Relaxed structures from a DFT study of Ni on Cu's site at the coherent twin boundary on (111) in Cu (Fm-3m)

They can include metastable forms and reference structures, such as a clean host or a free molecule. Learned potentials proposed many of the starting structures, and made any amorphous part.

A guest at one site (Cu191Ni), relaxed in r2SCAN:
192
Lattice="7.5852 -4.3793 0 0 8.7586 0 0 0 33.0426" pbc="T T T"
Cu 3.793 -2.19 -0.003
Cu 6.321 -2.19 -0.003
Cu 0 0 -0.003
Cu 2.528 0 -0.003
Cu 5.057 0 -0.003
Cu 1.264 2.19 -0.003
Cu 3.793 2.19 -0.003
Cu 6.321 2.189 -0.003
Cu 0 4.379 -0.003
Cu 2.528 4.379 -0.003
Cu 5.057 4.379 -0.003
Cu 1.264 6.569 -0.003
Cu 5.057 -2.92 2.062
Cu 1.264 -0.73 2.062
Cu 3.793 -0.73 2.062
Cu 6.322 -0.73 2.061
Cu 0 1.459 2.062
Cu 2.528 1.46 2.061
Cu 5.057 1.459 2.062
Cu 1.265 3.65 2.062
Cu 3.792 3.65 2.062
Cu 6.32 3.649 2.061
Cu 0 5.839 2.062
Cu 2.528 5.84 2.061
Cu 6.321 -3.65 4.126
Cu 2.528 -1.457 4.128
Cu 5.057 -1.46 4.126
Cu 1.264 0.73 4.126
Cu 3.793 0.73 4.126
Cu 6.321 0.729 4.126
Cu 0.002 2.918 4.128
Cu 2.528 2.919 4.126
Cu 5.054 2.918 4.128
Cu 1.265 5.109 4.126
Cu 3.792 5.109 4.126
Cu 0 7.299 4.126
Cu 3.792 -2.188 6.188
Cu 6.323 -2.19 6.188
Cu 0 0 6.189
Cu 2.528 0.007 6.196
Cu 5.057 0 6.189
Cu 1.27 2.186 6.196
Cu 3.786 2.186 6.196
Cu 6.319 2.189 6.188
Cu 0.002 4.378 6.188
Cu 2.528 4.38 6.189
Cu 5.055 4.378 6.188
Cu 1.264 6.571 6.188
Cu 5.057 -2.92 8.255
Cu 1.271 -0.721 8.255
Cu 3.785 -0.721 8.255
Cu 6.318 -0.728 8.255
Cu 0.012 1.461 8.255
Ni 2.528 1.46 8.255
Cu 5.045 1.461 8.255
Cu 1.269 3.639 8.255
Cu 3.788 3.639 8.255
Cu 6.324 3.651 8.255
Cu 0 5.839 8.255
Cu 2.528 5.836 8.255
Cu 3.792 -2.188 10.322
Cu 6.323 -2.19 10.322
Cu 0 0 10.322
Cu 2.528 0.007 10.314
Cu 5.057 0 10.322
Cu 1.27 2.186 10.314
Cu 3.786 2.186 10.314
Cu 6.319 2.189 10.322
Cu 0.002 4.378 10.322
Cu 2.528 4.38 10.322
Cu 5.055 4.378 10.322
Cu 1.264 6.571 10.322
Cu 6.321 -3.65 12.385
Cu 2.528 -1.457 12.383
Cu 5.057 -1.46 12.385
Cu 1.264 0.73 12.384
Cu 3.793 0.73 12.384
Cu 6.321 0.729 12.385
Cu 0.002 2.918 12.383
Cu 2.528 2.919 12.384
Cu 5.054 2.918 12.383
Cu 1.265 5.109 12.385
Cu 3.792 5.109 12.385
Cu 0 7.299 12.385
Cu 5.057 -2.92 14.448
Cu 1.264 -0.73 14.449
Cu 3.793 -0.73 14.449
Cu 6.322 -0.73 14.449
Cu 0 1.459 14.449
Cu 2.528 1.46 14.449
Cu 5.057 1.459 14.449
Cu 1.265 3.65 14.449
Cu 3.792 3.65 14.449
Cu 6.32 3.649 14.449
Cu 0 5.839 14.448
Cu 2.528 5.84 14.449
Cu 3.793 -2.19 16.513
Cu 6.321 -2.19 16.513
Cu 0 0 16.513
Cu 2.528 0 16.513
Cu 5.057 0 16.513
Cu 1.264 2.19 16.513
Cu 3.793 2.19 16.513
Cu 6.321 2.189 16.513
Cu 0 4.379 16.513
Cu 2.528 4.379 16.513
Cu 5.057 4.379 16.513
Cu 1.264 6.569 16.513
Cu 6.321 -3.65 18.578
Cu 2.528 -1.46 18.578
Cu 5.057 -1.46 18.578
Cu 1.264 0.73 18.578
Cu 3.792 0.73 18.578
Cu 6.321 0.73 18.578
Cu 0 2.92 18.578
Cu 2.528 2.919 18.578
Cu 5.057 2.92 18.578
Cu 1.264 5.109 18.578
Cu 3.792 5.109 18.578
Cu 0 7.299 18.578
Cu 5.057 -2.92 20.643
Cu 1.264 -0.73 20.643
Cu 3.793 -0.73 20.643
Cu 6.321 -0.73 20.643
Cu 0 1.46 20.643
Cu 2.528 1.46 20.643
Cu 5.057 1.46 20.643
Cu 1.264 3.649 20.643
Cu 3.793 3.649 20.643
Cu 6.321 3.649 20.643
Cu 0 5.839 20.643
Cu 2.528 5.839 20.643
Cu 3.793 -2.19 22.707
Cu 6.321 -2.19 22.707
Cu 0 0 22.707
Cu 2.528 0 22.707
Cu 5.057 0 22.707
Cu 1.264 2.19 22.707
Cu 3.793 2.19 22.707
Cu 6.321 2.19 22.707
Cu 0 4.379 22.707
Cu 2.528 4.379 22.707
Cu 5.057 4.379 22.707
Cu 1.264 6.569 22.707
Cu 6.321 -3.649 24.776
Cu 2.528 -1.46 24.776
Cu 5.057 -1.46 24.776
Cu 1.264 0.73 24.776
Cu 3.793 0.73 24.776
Cu 6.321 0.73 24.776
Cu 0 2.92 24.776
Cu 2.528 2.919 24.776
Cu 5.057 2.92 24.776
Cu 1.264 5.109 24.776
Cu 3.793 5.109 24.776
Cu 0 7.299 24.776
Cu 3.793 -2.19 26.846
Cu 6.321 -2.19 26.846
Cu 0 0 26.846
Cu 2.528 0 26.846
Cu 5.057 0 26.846
Cu 1.264 2.19 26.846
Cu 3.793 2.19 26.846
Cu 6.321 2.19 26.846
Cu 0 4.379 26.846
Cu 2.528 4.379 26.846
Cu 5.057 4.379 26.846
Cu 1.264 6.569 26.846
Cu 5.057 -2.92 28.91
Cu 1.264 -0.73 28.91
Cu 3.793 -0.73 28.91
Cu 6.321 -0.73 28.909
Cu 0 1.46 28.91
Cu 2.528 1.46 28.91
Cu 5.057 1.46 28.91
Cu 1.264 3.649 28.91
Cu 3.793 3.649 28.91
Cu 6.321 3.649 28.909
Cu 0 5.839 28.91
Cu 2.528 5.839 28.909
Cu 6.321 -3.65 30.975
Cu 2.528 -1.46 30.975
Cu 5.057 -1.46 30.975
Cu 1.264 0.73 30.975
Cu 3.792 0.73 30.975
Cu 6.321 0.73 30.975
Cu 0 2.92 30.975
Cu 2.528 2.919 30.975
Cu 5.057 2.92 30.975
Cu 1.264 5.109 30.975
Cu 3.792 5.109 30.975
Cu 0 7.299 30.975

A guest at one site (Cu191Ni), relaxed in r2SCAN:
192
Lattice="7.5852 -4.3793 0 0 8.7586 0 0 0 33.0426" pbc="T T T"
Cu 3.793 -2.19 -0.003
Cu 6.321 -2.19 -0.002
Cu 0 0 -0.002
Cu 2.528 0 -0.002
Cu 5.057 0 -0.002
Cu 1.264 2.19 -0.002
Cu 3.792 2.189 -0.003
Cu 6.321 2.19 -0.002
Cu 0 4.38 -0.003
Cu 2.528 4.379 -0.002
Cu 5.057 4.379 -0.002
Cu 1.264 6.569 -0.002
Cu 5.059 -2.921 2.064
Cu 1.264 -0.73 2.063
Cu 3.793 -0.73 2.061
Cu 6.321 -0.729 2.061
Cu 0 1.46 2.063
Cu 2.526 1.459 2.064
Cu 5.056 1.46 2.061
Cu 1.264 3.65 2.061
Cu 3.792 3.649 2.061
Cu 6.321 3.649 2.063
Cu 0 5.841 2.064
Cu 2.529 5.839 2.061
Cu 6.327 -3.653 4.133
Cu 2.53 -1.461 4.124
Cu 5.059 -1.461 4.125
Cu 1.258 0.726 4.133
Cu 3.791 0.728 4.125
Cu 6.321 0.732 4.125
Cu 0 2.921 4.124
Cu 2.526 2.919 4.125
Cu 5.055 2.919 4.124
Cu 1.265 5.112 4.125
Cu 3.794 5.108 4.125
Cu 0 7.306 4.133
Cu 3.792 -2.19 6.186
Cu 6.327 -2.2 6.186
Ni 0 0 6.183
Cu 2.516 0 6.186
Cu 5.057 0 6.186
Cu 1.258 2.179 6.186
Cu 3.793 2.19 6.186
Cu 6.327 2.2 6.186
Cu 0 4.379 6.186
Cu 2.528 4.379 6.186
Cu 5.069 4.379 6.186
Cu 1.258 6.579 6.186
Cu 1.257 -0.726 8.244
Cu 0 1.452 8.244
Cu 6.328 3.653 8.244
Cu 5.055 -2.918 8.253
Cu 3.79 -0.728 8.253
Cu 6.321 -0.732 8.253
Cu 2.53 1.461 8.253
Cu 5.059 1.461 8.253
Cu 1.264 3.647 8.253
Cu 3.795 3.651 8.253
Cu 0 5.837 8.253
Cu 2.526 5.84 8.253
Cu 3.793 -2.19 10.32
Cu 6.323 -2.19 10.32
Cu 0 0 10.317
Cu 2.528 -0.001 10.32
Cu 5.057 0 10.321
Cu 1.263 2.19 10.32
Cu 3.792 2.189 10.32
Cu 6.32 2.191 10.32
Cu 0 4.38 10.32
Cu 2.528 4.379 10.321
Cu 5.058 4.378 10.32
Cu 1.265 6.57 10.32
Cu 6.321 -3.65 12.383
Cu 2.529 -1.46 12.385
Cu 5.057 -1.46 12.384
Cu 1.264 0.73 12.383
Cu 3.793 0.73 12.384
Cu 6.321 0.73 12.384
Cu 0 2.92 12.385
Cu 2.529 2.92 12.384
Cu 5.056 2.919 12.385
Cu 1.264 5.109 12.384
Cu 3.792 5.109 12.384
Cu 0 7.299 12.383
Cu 5.057 -2.92 14.448
Cu 1.264 -0.73 14.449
Cu 3.793 -0.729 14.449
Cu 6.321 -0.73 14.449
Cu 0 1.46 14.449
Cu 2.528 1.46 14.448
Cu 5.057 1.459 14.449
Cu 1.265 3.649 14.449
Cu 3.793 3.65 14.449
Cu 6.321 3.649 14.449
Cu 0 5.839 14.448
Cu 2.528 5.839 14.449
Cu 3.793 -2.19 16.513
Cu 6.321 -2.19 16.514
Cu 0 0 16.514
Cu 2.528 0 16.514
Cu 5.057 0 16.514
Cu 1.264 2.19 16.514
Cu 3.793 2.19 16.513
Cu 6.321 2.19 16.514
Cu 0 4.379 16.513
Cu 2.528 4.379 16.514
Cu 5.057 4.379 16.514
Cu 1.264 6.569 16.514
Cu 6.321 -3.649 18.579
Cu 2.528 -1.46 18.579
Cu 5.057 -1.46 18.579
Cu 1.264 0.73 18.579
Cu 3.793 0.73 18.579
Cu 6.321 0.73 18.579
Cu 0 2.92 18.579
Cu 2.529 2.92 18.579
Cu 5.057 2.92 18.579
Cu 1.264 5.109 18.579
Cu 3.793 5.109 18.579
Cu 0 7.299 18.579
Cu 5.057 -2.919 20.643
Cu 1.264 -0.73 20.644
Cu 3.793 -0.73 20.643
Cu 6.321 -0.73 20.643
Cu 0 1.46 20.644
Cu 2.528 1.46 20.643
Cu 5.057 1.46 20.643
Cu 1.264 3.649 20.643
Cu 3.793 3.65 20.643
Cu 6.321 3.649 20.644
Cu 0 5.839 20.643
Cu 2.528 5.839 20.643
Cu 3.792 -2.19 22.707
Cu 6.321 -2.19 22.708
Cu 0 0 22.708
Cu 2.529 0 22.708
Cu 5.057 0 22.707
Cu 1.264 2.19 22.708
Cu 3.793 2.19 22.707
Cu 6.321 2.189 22.708
Cu 0 4.379 22.707
Cu 2.528 4.379 22.707
Cu 5.057 4.379 22.708
Cu 1.264 6.569 22.708
Cu 6.321 -3.649 24.777
Cu 2.528 -1.46 24.777
Cu 5.057 -1.46 24.777
Cu 1.264 0.73 24.777
Cu 3.793 0.73 24.777
Cu 6.321 0.73 24.777
Cu 0 2.919 24.777
Cu 2.528 2.92 24.777
Cu 5.057 2.92 24.777
Cu 1.264 5.109 24.777
Cu 3.792 5.109 24.777
Cu 0 7.299 24.777
Cu 3.793 -2.19 26.846
Cu 6.321 -2.19 26.847
Cu 0 0 26.847
Cu 2.528 0 26.847
Cu 5.057 0 26.847
Cu 1.264 2.19 26.847
Cu 3.793 2.19 26.846
Cu 6.321 2.19 26.847
Cu 0 4.379 26.846
Cu 2.528 4.379 26.847
Cu 5.057 4.379 26.847
Cu 1.264 6.569 26.847
Cu 5.057 -2.919 28.911
Cu 1.264 -0.73 28.911
Cu 3.793 -0.73 28.911
Cu 6.321 -0.73 28.911
Cu 0 1.46 28.911
Cu 2.528 1.46 28.911
Cu 5.057 1.46 28.911
Cu 1.264 3.65 28.911
Cu 3.793 3.649 28.911
Cu 6.321 3.649 28.911
Cu 0 5.839 28.911
Cu 2.529 5.839 28.911
Cu 6.321 -3.649 30.975
Cu 2.528 -1.46 30.976
Cu 5.057 -1.46 30.975
Cu 1.264 0.73 30.975
Cu 3.792 0.729 30.975
Cu 6.321 0.73 30.975
Cu 0 2.92 30.976
Cu 2.528 2.92 30.975
Cu 5.057 2.919 30.976
Cu 1.264 5.109 30.975
Cu 3.793 5.109 30.975
Cu 0 7.299 30.975

A guest at one site (Cu191Ni), relaxed in r2SCAN:
192
Lattice="7.5852 -4.3793 0 0 8.7586 0 0 0 33.0426" pbc="T T T"
Cu 3.793 -2.19 -0.003
Cu 6.323 -2.191 0
Cu 0 0 0
Cu 2.528 0 0
Cu 5.057 -0.001 -0.003
Cu 1.264 2.189 0
Cu 3.79 2.188 0
Cu 6.32 2.19 -0.003
Cu 0 4.38 -0.003
Cu 2.528 4.38 -0.003
Cu 5.056 4.379 -0.003
Cu 1.264 6.572 0
Cu 5.059 -2.921 2.061
Cu 1.264 -0.723 2.07
Cu 3.794 -0.731 2.06
Cu 6.323 -0.731 2.061
Cu 0.006 1.456 2.07
Cu 2.522 1.456 2.07
Cu 5.055 1.458 2.061
Cu 3.79 3.649 2.061
Cu 6.319 3.648 2.06
Cu 1.264 3.651 2.06
Cu 0 5.841 2.061
Cu 2.529 5.841 2.061
Cu 6.333 -3.649 4.123
Cu 5.057 -1.46 4.123
Cu 2.523 -1.45 4.123
Ni 1.264 0.73 4.123
Cu 3.781 0.73 4.123
Cu 6.321 0.73 4.123
Cu 0.006 2.909 4.123
Cu 2.523 2.909 4.123
Cu 5.057 2.92 4.123
Cu 1.264 5.109 4.123
Cu 3.793 5.109 4.123
Cu 0.006 7.309 4.123
Cu 3.79 -2.189 6.184
Cu 6.319 -2.189 6.184
Cu 0.006 0.004 6.175
Cu 2.522 0.004 6.175
Cu 5.055 0.002 6.184
Cu 1.264 2.182 6.175
Cu 3.794 2.191 6.184
Cu 6.323 2.19 6.184
Cu 0 4.377 6.184
Cu 2.529 4.377 6.184
Cu 5.059 4.381 6.184
Cu 1.264 6.567 6.184
Cu 1.264 -0.73 8.25
Cu 3.79 -0.729 8.249
Cu 0 1.46 8.25
Cu 2.528 1.46 8.25
Cu 1.264 3.647 8.249
Cu 6.323 3.651 8.249
Cu 5.057 -2.919 8.253
Cu 6.32 -0.73 8.253
Cu 5.057 1.46 8.253
Cu 3.793 3.649 8.253
Cu 0 5.839 8.253
Cu 2.528 5.839 8.253
Cu 3.793 -2.19 10.321
Cu 6.321 -2.19 10.321
Cu 0 0 10.319
Cu 2.528 0 10.319
Cu 5.057 -0.001 10.321
Cu 1.264 2.189 10.319
Cu 3.792 2.19 10.321
Cu 6.32 2.19 10.321
Cu 0 4.38 10.321
Cu 2.528 4.38 10.321
Cu 5.056 4.379 10.321
Cu 1.264 6.569 10.321
Cu 6.321 -3.65 12.384
Cu 2.529 -1.46 12.384
Cu 5.057 -1.46 12.385
Cu 1.264 0.73 12.384
Cu 3.793 0.73 12.384
Cu 6.321 0.73 12.386
Cu 0 2.92 12.384
Cu 2.528 2.92 12.384
Cu 5.056 2.919 12.385
Cu 1.264 5.11 12.385
Cu 3.793 5.109 12.386
Cu 0 7.299 12.384
Cu 5.057 -2.92 14.45
Cu 1.264 -0.73 14.449
Cu 3.793 -0.73 14.449
Cu 6.321 -0.73 14.45
Cu 0 1.46 14.449
Cu 2.528 1.46 14.449
Cu 5.057 1.46 14.45
Cu 1.264 3.649 14.449
Cu 3.792 3.649 14.45
Cu 6.321 3.649 14.449
Cu 0 5.839 14.45
Cu 2.528 5.839 14.45
Cu 3.793 -2.19 16.514
Cu 6.321 -2.19 16.515
Cu 0 0 16.514
Cu 2.528 0 16.514
Cu 5.057 0 16.514
Cu 1.264 2.19 16.514
Cu 3.793 2.19 16.515
Cu 6.321 2.19 16.514
Cu 0 4.379 16.514
Cu 2.528 4.379 16.514
Cu 5.057 4.379 16.514
Cu 1.264 6.569 16.515
Cu 6.321 -3.65 18.579
Cu 2.529 -1.46 18.579
Cu 5.057 -1.46 18.579
Cu 1.264 0.73 18.579
Cu 3.793 0.73 18.579
Cu 6.321 0.73 18.579
Cu 0 2.92 18.579
Cu 2.528 2.92 18.579
Cu 5.057 2.919 18.579
Cu 1.264 5.109 18.579
Cu 3.793 5.109 18.579
Cu 0 7.299 18.579
Cu 5.057 -2.919 20.644
Cu 1.264 -0.73 20.644
Cu 3.793 -0.73 20.644
Cu 6.321 -0.73 20.644
Cu 0 1.46 20.644
Cu 2.529 1.46 20.644
Cu 5.057 1.46 20.644
Cu 1.264 3.649 20.644
Cu 3.793 3.649 20.644
Cu 6.321 3.649 20.644
Cu 0 5.839 20.644
Cu 2.528 5.839 20.644
Cu 3.792 -2.19 22.708
Cu 6.321 -2.19 22.708
Cu 0 0 22.708
Cu 2.528 0 22.708
Cu 5.057 0 22.708
Cu 1.264 2.19 22.708
Cu 3.793 2.19 22.708
Cu 6.321 2.19 22.708
Cu 0 4.379 22.708
Cu 2.529 4.379 22.708
Cu 5.057 4.38 22.708
Cu 1.264 6.569 22.708
Cu 6.321 -3.649 24.778
Cu 2.528 -1.46 24.778
Cu 5.057 -1.46 24.777
Cu 1.264 0.73 24.778
Cu 3.793 0.73 24.778
Cu 6.321 0.73 24.778
Cu 0 2.92 24.778
Cu 2.528 2.92 24.778
Cu 5.057 2.92 24.777
Cu 1.264 5.109 24.777
Cu 3.793 5.109 24.778
Cu 0 7.299 24.778
Cu 3.793 -2.19 26.847
Cu 6.321 -2.19 26.847
Cu 0 0 26.847
Cu 2.528 0 26.847
Cu 5.057 0 26.847
Cu 1.264 2.19 26.847
Cu 3.793 2.19 26.847
Cu 6.321 2.19 26.847
Cu 0 4.379 26.847
Cu 2.528 4.379 26.847
Cu 5.057 4.379 26.847
Cu 1.264 6.569 26.847
Cu 5.057 -2.92 28.911
Cu 1.264 -0.73 28.911
Cu 3.793 -0.73 28.912
Cu 6.321 -0.73 28.911
Cu 0 1.46 28.911
Cu 2.528 1.46 28.911
Cu 5.057 1.459 28.911
Cu 1.264 3.65 28.912
Cu 3.792 3.65 28.911
Cu 6.321 3.649 28.912
Cu 0 5.839 28.911
Cu 2.529 5.839 28.911
Cu 6.321 -3.65 30.977
Cu 2.528 -1.459 30.977
Cu 5.058 -1.46 30.976
Cu 1.264 0.73 30.977
Cu 3.792 0.73 30.977
Cu 6.321 0.73 30.976
Cu 0 2.919 30.977
Cu 2.528 2.919 30.977
Cu 5.056 2.919 30.976
Cu 1.264 5.11 30.976
Cu 3.793 5.109 30.976
Cu 0 7.299 30.977

A guest at one site (Cu191Ni), relaxed in r2SCAN:
192
Lattice="7.5852 -4.3793 0 0 8.7586 0 0 0 33.0426" pbc="T T T"
Cu 3.793 -2.187 -0.003
Cu 6.323 -2.191 -0.003
Cu 2.528 0.007 0.006
Cu 1.27 2.186 0.006
Cu 3.787 2.186 0.006
Cu 6.319 2.188 -0.003
Cu 0.002 4.378 -0.003
Cu 5.054 4.378 -0.003
Cu 1.264 6.571 -0.003
Cu 5.057 -2.92 2.059
Cu 1.27 -0.72 2.058
Cu 3.787 -0.72 2.058
Cu 6.321 -0.73 2.059
Cu 0.012 1.46 2.058
Ni 2.528 1.46 2.058
Cu 5.045 1.46 2.058
Cu 1.27 3.639 2.058
Cu 3.787 3.639 2.058
Cu 6.321 3.649 2.059
Cu 0 5.839 2.059
Cu 2.528 5.839 2.059
Cu 6.323 -3.648 4.12
Cu 5.054 -1.459 4.12
Cu 7.583 -1.459 4.121
Cu 1.27 0.733 4.111
Cu 3.786 0.733 4.111
Cu 6.319 0.732 4.12
Cu 2.528 2.913 4.111
Cu 5.059 2.921 4.121
Cu 1.264 5.107 4.12
Cu 3.793 5.107 4.12
Cu 0.002 7.3 4.12
Cu 2.528 7.297 4.121
Cu 3.792 -2.19 6.183
Cu 6.321 -2.189 6.183
Cu 0.002 0.001 6.18
Cu 2.528 0 6.181
Cu 5.054 0.001 6.18
Cu 1.264 2.19 6.181
Cu 3.792 2.19 6.181
Cu 6.321 2.19 6.183
Cu -0.001 4.379 6.183
Cu 2.528 4.377 6.18
Cu 5.057 4.379 6.183
Cu 1.265 6.568 6.183
Cu 5.057 -2.92 8.252
Cu 1.265 -0.73 8.251
Cu 3.792 -0.73 8.251
Cu 6.32 -0.729 8.252
Cu 0 1.46 8.251
Cu 2.528 1.46 8.251
Cu 5.057 1.46 8.251
Cu 1.264 3.649 8.251
Cu 3.793 3.649 8.251
Cu 6.322 3.65 8.252
Cu 0 5.839 8.252
Cu 2.528 5.838 8.252
Cu 3.793 -2.189 10.322
Cu 6.321 -2.19 10.322
Cu 0 0 10.321
Cu 2.528 0 10.321
Cu 5.057 0 10.321
Cu 1.264 2.19 10.321
Cu 3.793 2.19 10.321
Cu 6.321 2.189 10.322
Cu 0 4.379 10.322
Cu 2.528 4.379 10.321
Cu 5.056 4.379 10.322
Cu 1.264 6.569 10.322
Cu 6.321 -3.65 12.386
Cu 2.528 -1.46 12.386
Cu 5.057 -1.46 12.386
Cu 1.264 0.73 12.385
Cu 3.793 0.73 12.385
Cu 6.321 0.73 12.386
Cu 0 2.919 12.386
Cu 2.528 2.92 12.385
Cu 5.057 2.919 12.386
Cu 1.264 5.109 12.386
Cu 3.792 5.109 12.386
Cu 0 7.299 12.386
Cu 2.528 1.46 14.45
Cu 5.057 -2.92 14.45
Cu 1.264 -0.73 14.45
Cu 3.793 -0.73 14.45
Cu 6.321 -0.73 14.451
Cu 0 1.46 14.45
Cu 5.057 1.46 14.45
Cu 1.264 3.649 14.45
Cu 3.792 3.649 14.45
Cu 6.321 3.649 14.451
Cu 0 5.839 14.45
Cu 2.528 5.839 14.451
Cu 3.793 -2.189 16.515
Cu 6.321 -2.19 16.515
Cu 0 0 16.515
Cu 2.528 0 16.515
Cu 5.057 0 16.515
Cu 1.264 2.19 16.515
Cu 3.793 2.19 16.515
Cu 6.321 2.189 16.515
Cu 0 4.379 16.515
Cu 2.528 4.379 16.515
Cu 5.057 4.379 16.515
Cu 1.264 6.569 16.515
Cu 6.321 -3.65 18.58
Cu 2.528 -1.46 18.58
Cu 5.057 -1.46 18.58
Cu 1.264 0.73 18.58
Cu 3.793 0.73 18.58
Cu 6.321 0.73 18.58
Cu 0 2.92 18.58
Cu 2.528 2.92 18.58
Cu 5.057 2.92 18.58
Cu 1.264 5.109 18.58
Cu 3.793 5.109 18.58
Cu 0 7.299 18.58
Cu 5.057 -2.92 20.645
Cu 1.264 -0.73 20.645
Cu 3.793 -0.73 20.645
Cu 6.321 -0.73 20.645
Cu 0 1.46 20.645
Cu 2.528 1.46 20.644
Cu 5.057 1.46 20.645
Cu 1.264 3.65 20.645
Cu 3.793 3.65 20.645
Cu 6.321 3.649 20.645
Cu 0 5.839 20.645
Cu 2.528 5.839 20.645
Cu 3.793 -2.19 22.709
Cu 6.321 -2.19 22.709
Cu 0 0 22.709
Cu 2.528 0 22.709
Cu 5.057 0 22.709
Cu 1.264 2.19 22.709
Cu 3.792 2.19 22.709
Cu 6.321 2.19 22.709
Cu 0 4.379 22.709
Cu 2.528 4.379 22.709
Cu 5.057 4.379 22.709
Cu 1.264 6.569 22.709
Cu 6.321 -3.65 24.778
Cu 2.528 -1.46 24.778
Cu 5.057 -1.46 24.778
Cu 1.264 0.73 24.778
Cu 3.793 0.73 24.778
Cu 6.321 0.73 24.778
Cu 0 2.92 24.778
Cu 2.528 2.92 24.778
Cu 5.057 2.92 24.778
Cu 1.264 5.109 24.778
Cu 3.792 5.109 24.778
Cu 0 7.299 24.778
Cu 3.793 -2.189 26.848
Cu 6.321 -2.19 26.848
Cu 0 0 26.848
Cu 2.528 0 26.848
Cu 5.057 0 26.848
Cu 1.264 2.19 26.848
Cu 3.793 2.19 26.848
Cu 6.321 2.189 26.848
Cu 0 4.379 26.848
Cu 2.528 4.379 26.848
Cu 5.056 4.379 26.848
Cu 1.264 6.569 26.848
Cu 5.057 -2.92 28.912
Cu 1.264 -0.729 28.912
Cu 3.793 -0.729 28.912
Cu 6.322 -0.73 28.912
Cu 0 1.459 28.912
Cu 2.528 1.46 28.913
Cu 5.056 1.459 28.912
Cu 1.265 3.649 28.912
Cu 3.792 3.649 28.912
Cu 6.32 3.649 28.912
Cu 0 5.839 28.912
Cu 2.528 5.84 28.912
Cu 6.321 -3.65 30.976
Cu 2.528 -1.457 30.978
Cu 5.057 -1.46 30.976
Cu 1.264 0.73 30.978
Cu 3.792 0.73 30.978
Cu 6.321 0.729 30.976
Cu 0.002 2.918 30.978
Cu 2.528 2.919 30.978
Cu 5.055 2.918 30.978
Cu 1.265 5.11 30.976
Cu 3.792 5.11 30.976
Cu -0.001 7.299 30.976
Cu 5.059 -0.001 33.039
Cu 2.528 4.381 33.039
Cu 7.583 4.378 33.039
